Relaxed surfaces of HfTa2N4 (Cmcm)

Miller indices refer to the conventional cell with roughly a = 3.0 Å, b = 10.1 Å, c = 10.2 Å. A slab's termination, or an adsorbate's site, needn't be the most stable one. Unless it was free, the lattice is the bulk crystal's, which may come from another functional.

A (023) slab (12 Hf, 48 N and 24 Ta atoms), relaxed in RPBE:
84
Lattice="6.0893 0 0 1.5223 18.4044 0 0 0 23.569" pbc="T T F"
N 1.522 15.079 7.809
N 3.052 18.039 7.865
N 6.081 18.036 7.865
N 3.046 2.505 8.143
N 6.088 2.513 8.121
N 3.039 5.508 8.474
N 6.097 5.51 8.472
Ta 6.088 0.675 8.731
N 3.05 8.422 8.723
N 6.085 8.421 8.724
Ta 2.991 16.198 8.723
Ta 6.142 16.196 8.721
Ta 3.044 0.687 8.805
Hf 1.521 3.79 8.926
Hf 4.569 3.809 8.924
Ta 1.524 6.896 8.933
Ta 4.567 6.902 8.952
N 3.023 11.517 9.059
N 6.111 11.517 9.06
Hf 1.522 13.388 9.064
Ta 4.567 9.892 9.167
Ta 1.523 9.957 9.171
Hf 4.567 12.992 9.663
N 3.023 14.462 10.045
N 6.111 14.462 10.045
N 4.565 17.028 10.041
N 1.523 17.053 10.015
N 1.502 1.193 10.315
N 4.587 1.175 10.321
N 3.047 3.873 10.684
N 6.086 3.882 10.684
N 1.521 6.602 10.876
N 4.569 6.634 10.894
N 1.524 9.422 11.186
N 4.567 9.507 11.176
Ta 2.967 11.041 11.397
Ta 6.168 11.042 11.398
Ta 3.045 1.938 11.609
Ta 6.091 1.911 11.6
Hf 3.054 17.169 11.622
Hf 6.08 17.177 11.617
N 1.522 12.557 11.784
N 4.567 12.557 11.784
Hf 6.08 7.944 11.947
Ta 1.521 4.798 11.969
Ta 4.566 4.771 11.96
Hf 3.054 7.937 11.952
Ta 2.966 14.071 12.171
Ta 6.167 14.073 12.172
N 4.567 15.607 12.393
N 1.521 15.692 12.383
N 3.043 0.075 12.675
N 6.09 0.107 12.693
N 1.526 2.827 12.885
N 4.564 2.836 12.885
N 3.025 5.534 13.248
N 6.11 5.516 13.254
N 4.569 8.086 13.528
N 3.023 10.651 13.524
N 6.111 10.652 13.524
N 1.521 8.06 13.554
Hf 4.567 12.121 13.906
Ta 1.522 15.156 14.398
Ta 4.567 15.221 14.402
Hf 1.522 11.726 14.505
N 3.023 13.597 14.509
N 6.111 13.597 14.51
Hf 3.043 2.901 14.645
Hf 6.091 2.919 14.643
Ta 1.521 18.217 14.636
Ta 4.567 18.212 14.617
Ta 1.524 6.034 14.838
Ta 4.567 6.023 14.764
Ta 2.992 8.918 14.848
Ta 6.143 8.916 14.846
N 3.049 16.692 14.845
N 6.084 16.692 14.846
N 1.515 1.199 15.096
N 4.573 1.201 15.095
N 1.524 4.196 15.448
N 4.566 4.205 15.426
N 3.053 7.078 15.704
N 6.082 7.075 15.704
N 1.523 10.034 15.759

A (023) slab with H added as an adsorbate (1 H, 12 Hf, 48 N and 24 Ta atoms), relaxed in RPBE with the first 49 atoms held:
85
Lattice="6.0893 0 0 1.5223 18.4044 0 0 0 23.569" pbc="T T F"
N 1.522 15.079 6.559
N 3.052 18.039 6.615
N 6.081 18.036 6.615
N 3.046 2.505 6.893
N 6.088 2.513 6.871
N 3.039 5.508 7.224
N 6.097 5.51 7.222
Ta 6.088 0.675 7.481
N 3.05 8.422 7.473
N 6.085 8.421 7.474
Ta 2.991 16.198 7.473
Ta 6.142 16.196 7.471
Ta 3.044 0.687 7.555
Hf 1.521 3.79 7.676
Hf 4.569 3.809 7.674
Ta 1.524 6.896 7.683
Ta 4.567 6.902 7.702
N 3.023 11.517 7.809
N 6.111 11.517 7.81
Hf 1.522 13.388 7.814
Ta 4.567 9.892 7.917
Ta 1.523 9.957 7.921
Hf 4.567 12.992 8.413
N 3.023 14.462 8.795
N 6.111 14.462 8.795
N 4.565 17.028 8.791
N 1.523 17.053 8.765
N 1.502 1.193 9.065
N 4.587 1.175 9.071
N 3.047 3.873 9.434
N 6.086 3.882 9.434
N 1.521 6.602 9.626
N 4.569 6.634 9.644
N 1.524 9.422 9.936
N 4.567 9.507 9.926
Ta 2.967 11.041 10.147
Ta 6.168 11.042 10.148
Ta 6.091 1.911 10.35
Ta 3.045 1.938 10.359
Hf 3.054 17.169 10.372
Hf 6.08 17.177 10.367
N 1.522 12.557 10.534
N 4.567 12.557 10.534
Ta 1.521 4.798 10.719
Ta 4.566 4.771 10.71
Hf 3.054 7.937 10.702
Hf 6.08 7.944 10.697
Ta 2.966 14.071 10.921
Ta 6.167 14.073 10.922
N 4.567 15.613 11.142
N 1.521 15.688 11.135
N 3.044 0.076 11.423
N 6.091 0.104 11.441
N 1.525 2.828 11.63
N 4.566 2.836 11.631
N 3.028 5.521 11.999
N 6.106 5.504 12.005
N 1.521 8.054 12.304
N 4.569 8.097 12.284
N 3.047 10.658 12.298
N 6.088 10.659 12.298
Hf 4.567 12.163 12.632
Ta 1.522 15.166 13.151
Ta 4.568 15.234 13.151
Hf 1.523 11.719 13.263
N 3.022 13.61 13.261
N 6.113 13.61 13.261
Hf 3.044 2.906 13.392
Hf 6.093 2.922 13.394
Ta 1.522 18.222 13.385
Ta 4.568 18.218 13.366
Ta 4.568 6.015 13.526
Ta 1.524 6.034 13.595
Ta 2.988 8.91 13.579
Ta 6.151 8.909 13.578
N 3.049 16.698 13.597
N 6.086 16.698 13.598
N 1.517 1.203 13.844
N 4.574 1.205 13.842
N 1.525 4.193 14.201
N 4.566 4.197 14.184
N 3.056 7.056 14.448
N 6.078 7.053 14.449
N 1.522 10.065 14.506
H 4.567 9.6 14.611

A (023) slab with H added as an adsorbate (1 H, 12 Hf, 48 N and 24 Ta atoms), relaxed in RPBE with the first 49 atoms held:
85
Lattice="6.0893 0 0 1.5223 18.4044 0 0 0 23.569" pbc="T T F"
N 1.522 15.079 6.559
N 3.052 18.039 6.615
N 6.081 18.036 6.615
N 3.046 2.505 6.893
N 6.088 2.513 6.871
N 3.039 5.508 7.224
N 6.097 5.51 7.222
Ta 6.088 0.675 7.481
N 3.05 8.422 7.473
N 6.085 8.421 7.474
Ta 2.991 16.198 7.473
Ta 6.142 16.196 7.471
Ta 3.044 0.687 7.555
Hf 1.521 3.79 7.676
Hf 4.569 3.809 7.674
Ta 1.524 6.896 7.683
Ta 4.567 6.902 7.702
N 3.023 11.517 7.809
N 6.111 11.517 7.81
Hf 1.522 13.388 7.814
Ta 4.567 9.892 7.917
Ta 1.523 9.957 7.921
Hf 4.567 12.992 8.413
N 3.023 14.462 8.795
N 6.111 14.462 8.795
N 4.565 17.028 8.791
N 1.523 17.053 8.765
N 1.502 1.193 9.065
N 4.587 1.175 9.071
N 3.047 3.873 9.434
N 6.086 3.882 9.434
N 1.521 6.602 9.626
N 4.569 6.634 9.644
N 1.524 9.422 9.936
N 4.567 9.507 9.926
Ta 2.967 11.041 10.147
Ta 6.168 11.042 10.148
Ta 6.091 1.911 10.35
Ta 3.045 1.938 10.359
Hf 3.054 17.169 10.372
Hf 6.08 17.177 10.367
N 1.522 12.557 10.534
N 4.567 12.557 10.534
Ta 1.521 4.798 10.719
Ta 4.566 4.771 10.71
Hf 3.054 7.937 10.702
Hf 6.08 7.944 10.697
Ta 2.966 14.071 10.921
Ta 6.167 14.073 10.922
N 4.567 15.604 11.14
N 1.521 15.686 11.132
N 3.044 0.062 11.423
N 6.089 0.096 11.442
N 1.524 2.825 11.658
N 4.567 2.85 11.679
N 3.04 5.549 11.996
N 6.094 5.538 12.001
N 1.522 8.086 12.303
N 4.569 8.064 12.288
N 3.026 10.636 12.265
N 6.109 10.636 12.265
Hf 4.567 12.115 12.661
Ta 1.523 15.14 13.15
Hf 1.523 11.757 13.23
Ta 4.567 15.199 13.15
N 3.023 13.579 13.263
N 6.111 13.581 13.262
Hf 3.023 2.823 13.374
Hf 6.116 2.833 13.377
Ta 1.517 18.189 13.379
Ta 4.572 18.189 13.36
Ta 1.523 5.975 13.516
Ta 4.568 6.197 13.493
Ta 2.977 8.958 13.595
Ta 6.159 8.957 13.594
N 3.05 16.673 13.608
N 6.084 16.672 13.593
N 1.516 1.188 13.844
N 4.574 1.183 13.871
N 1.524 4.173 14.195
N 4.569 4.201 14.232
N 3.055 7.098 14.45
N 6.08 7.097 14.451
N 1.523 10.08 14.511
H 4.562 4.263 15.26
